Relaxed crystal structures

BaGa3Sn (I4mm), relaxed in r2SCAN:
{"group": "I4mm", "cell": {"a": 4.837, "c": 10.66}, "sites": [["Ba", "2a", 0, 0, 0], ["Ga", "4b", 0, 0.5, 0.2407], ["Sn", "2a", 0, 0, 0.3778], ["Ga", "2a", 0, 0, 0.6364]]}

Ga4Al6Sn (I4/mmm), relaxed in r2SCAN:
{"group": "I4/mmm", "cell": {"a": 2.907, "c": 46.222}, "sites": [["Sn", "2a", 0, 0, 0], ["Ga", "4e", 0, 0, 0.4419], ["Ga", "4e", 0, 0, 0.1036], ["Al", "4e", 0, 0, 0.3542], ["Al", "4e", 0, 0, 0.1873], ["Al", "4e", 0, 0, 0.2709]]}

Ga5Al6 (I4/mmm), relaxed in r2SCAN:
{"group": "I4/mmm", "cell": {"a": 2.864, "c": 44.918}, "sites": [["Ga", "2a", 0, 0, 0], ["Ga", "4e", 0, 0, 0.4512], ["Ga", "4e", 0, 0, 0.0967], ["Al", "4e", 0, 0, 0.3588], ["Al", "4e", 0, 0, 0.1847], ["Al", "4e", 0, 0, 0.2717]]}

Mg5Ga3Sn (Amm2), relaxed in r2SCAN:
{"group": "Amm2", "cell": {"a": 4.082, "b": 12.734, "c": 7.245}, "sites": [["Sn", "2b", 0.5, 0, 0], ["Ga", "4d", 0, 0.1653, 0.4655], ["Ga", "2a", 0, 0, 0.2629], ["Mg", "4d", 0, 0.1323, 0.8375], ["Mg", "2b", 0.5, 0, 0.5647], ["Mg", "4e", 0.5, 0.2107, 0.1699]]}

Mg5Ga2Sn (P4/mmm), relaxed in r2SCAN:
{"group": "P4/mmm", "cell": {"a": 4.407, "c": 8.4}, "sites": [["Sn", "1a", 0, 0, 0], ["Mg", "1c", 0.5, 0.5, 0], ["Mg", "4i", 0, 0.5, 0.273], ["Ga", "1b", 0, 0, 0.5], ["Ga", "1d", 0.5, 0.5, 0.5]]}

Ga4Al6Sn (I4/mmm), relaxed in PBE:
{"group": "I4/mmm", "cell": {"a": 2.968, "c": 46.201}, "sites": [["Sn", "2a", 0, 0, 0], ["Ga", "4e", 0, 0, 0.4433], ["Ga", "4e", 0, 0, 0.1029], ["Al", "4e", 0, 0, 0.3543], ["Al", "4e", 0, 0, 0.1871], ["Al", "4e", 0, 0, 0.271]]}

In7Ga3Sn (I4mm), relaxed in r2SCAN:
{"group": "I4mm", "cell": {"a": 3.227, "c": 51.074}, "sites": [["Sn", "2a", 0, 0, 0], ["In", "2a", 0, 0, 0.5504], ["In", "2a", 0, 0, 0.1], ["In", "2a", 0, 0, 0.6492], ["Ga", "2a", 0, 0, 0.1916], ["Ga", "2a", 0, 0, 0.7253], ["Ga", "2a", 0, 0, 0.2589], ["In", "2a", 0, 0, 0.8013], ["In", "2a", 0, 0, 0.3507], ["In", "2a", 0, 0, 0.8998], ["In", "2a", 0, 0, 0.4496]]}

Sc2Ga5Sn (P4/mmm), relaxed in r2SCAN:
{"group": "P4/mmm", "cell": {"a": 4.196, "c": 8.289}, "sites": [["Sc", "1a", 0, 0, 0], ["Sn", "1c", 0.5, 0.5, 0], ["Ga", "4i", 0, 0.5, 0.2613], ["Sc", "1b", 0, 0, 0.5], ["Ga", "1d", 0.5, 0.5, 0.5]]}

InGa8Sn (P2/m), relaxed in r2SCAN:
{"group": "P2/m", "cell": {"a": 5.077, "b": 4.098, "c": 9.993, "beta": 87.94}, "sites": [["In", "1d", 0.5, 0, 0], ["Sn", "1b", 0, 0.5, 0], ["Ga", "2m", 0.1241, 0, 0.2322], ["Ga", "2n", 0.5013, 0.5, 0.218], ["Ga", "2n", 0.9418, 0.5, 0.3779], ["Ga", "2m", 0.5949, 0, 0.3827]]}

Ga (Cmcm), relaxed in r2SCAN:
{"group": "Cmcm", "cell": {"a": 2.74, "b": 7.944, "c": 3.332}, "sites": [["Ga", "4c", 0, 0.1338, 0.25]]}

Ga4Al6Sn (Immm), relaxed in r2SCAN:
{"group": "Immm", "cell": {"a": 2.834, "b": 2.907, "c": 47.638}, "sites": [["Ga", "4i", 0, 0, 0.1058], ["Ga", "4j", 0.5, 0, 0.443], ["Al", "4i", 0, 0, 0.1879], ["Al", "4i", 0, 0, 0.2706], ["Al", "4i", 0, 0, 0.3533], ["Sn", "2a", 0, 0, 0]]}

Ga4Al6Sn (Immm), relaxed in LDA:
{"group": "Immm", "cell": {"a": 2.8, "b": 2.899, "c": 47.117}, "sites": [["Ga", "4i", 0, 0, 0.1042], ["Ga", "4j", 0.5, 0, 0.4441], ["Al", "4i", 0, 0, 0.1871], ["Al", "4i", 0, 0, 0.2709], ["Al", "4i", 0, 0, 0.3546], ["Sn", "2a", 0, 0, 0]]}
